Relaxed crystal structures

Sb4Te3Se3 (Cm), relaxed in optB86b-vdW:
{"group": "Cm", "cell": {"a": 19.926, "b": 4.181, "c": 7.23, "beta": 97.04}, "sites": [["Sb", "2a", 0, 0, 0], ["Sb", "2a", 0.1828, 0, 0.3894], ["Sb", "2a", 0.4972, 0, 0.4996], ["Sb", "2a", 0.6815, 0, 0.9], ["Te", "2a", 0.4095, 0, 0.8076], ["Te", "2a", 0.7712, 0, 0.5909], ["Te", "2a", 0.9086, 0, 0.2994], ["Se", "2a", 0.0917, 0, 0.6978], ["Se", "2a", 0.2592, 0, 0.0886], ["Se", "2a", 0.5901, 0, 0.1983]]}

Sb4Te3S3 (Cm), relaxed in optB86b-vdW:
{"group": "Cm", "cell": {"a": 19.732, "b": 4.104, "c": 7.103, "beta": 97.17}, "sites": [["Sb", "2a", 0, 0, 0], ["Sb", "2a", 0.1743, 0, 0.3837], ["Sb", "2a", 0.4963, 0, 0.5003], ["Sb", "2a", 0.6714, 0, 0.901], ["Te", "2a", 0.4069, 0, 0.8071], ["Te", "2a", 0.7644, 0, 0.5892], ["Te", "2a", 0.9059, 0, 0.2979], ["S", "2a", 0.087, 0, 0.7015], ["S", "2a", 0.2426, 0, 0.0883], ["S", "2a", 0.5853, 0, 0.1951]]}

Bi4Te3S3 (Cm), relaxed in optB86b-vdW:
{"group": "Cm", "cell": {"a": 20.042, "b": 4.205, "c": 7.272, "beta": 97.1}, "sites": [["Bi", "2a", 0, 0, 0], ["Bi", "2a", 0.1768, 0, 0.386], ["Bi", "2a", 0.497, 0, 0.4998], ["Bi", "2a", 0.6763, 0, 0.9004], ["Te", "2a", 0.4072, 0, 0.8074], ["Te", "2a", 0.7676, 0, 0.5898], ["Te", "2a", 0.9062, 0, 0.2977], ["S", "2a", 0.0894, 0, 0.6972], ["S", "2a", 0.2468, 0, 0.0853], ["S", "2a", 0.5871, 0, 0.1978]]}

As4Te3Se3 (Cm), relaxed in optB86b-vdW:
{"group": "Cm", "cell": {"a": 19.353, "b": 3.936, "c": 6.807, "beta": 96.96}, "sites": [["As", "2a", 0, 0, 0], ["As", "2a", 0.1765, 0, 0.3854], ["As", "2a", 0.4939, 0, 0.4994], ["As", "2a", 0.6708, 0, 0.8984], ["Te", "2a", 0.4118, 0, 0.81], ["Te", "2a", 0.7595, 0, 0.5901], ["Te", "2a", 0.9099, 0, 0.2996], ["Se", "2a", 0.0865, 0, 0.6995], ["Se", "2a", 0.2476, 0, 0.0867], ["Se", "2a", 0.5854, 0, 0.1973]]}

Bi4Te3Se3 (Cm), relaxed in optB86b-vdW:
{"group": "Cm", "cell": {"a": 20.226, "b": 4.282, "c": 7.409, "beta": 97.09}, "sites": [["Bi", "2a", 0, 0, 0], ["Bi", "2a", 0.1854, 0, 0.3909], ["Bi", "2a", 0.4975, 0, 0.4996], ["Bi", "2a", 0.6851, 0, 0.9008], ["Te", "2a", 0.4098, 0, 0.8073], ["Te", "2a", 0.7739, 0, 0.5921], ["Te", "2a", 0.9089, 0, 0.2994], ["Se", "2a", 0.0934, 0, 0.6974], ["Se", "2a", 0.2624, 0, 0.0887], ["Se", "2a", 0.5917, 0, 0.1992]]}

Bi2Te2S (R-3m), relaxed in optB86b-vdW:
{"group": "R-3m", "cell": {"a": 4.267, "c": 30.151}, "sites": [["Bi", "6c", 0, 0, 0.3908], ["Te", "6c", 0, 0, 0.7838], ["S", "3a", 0, 0, 0]]}
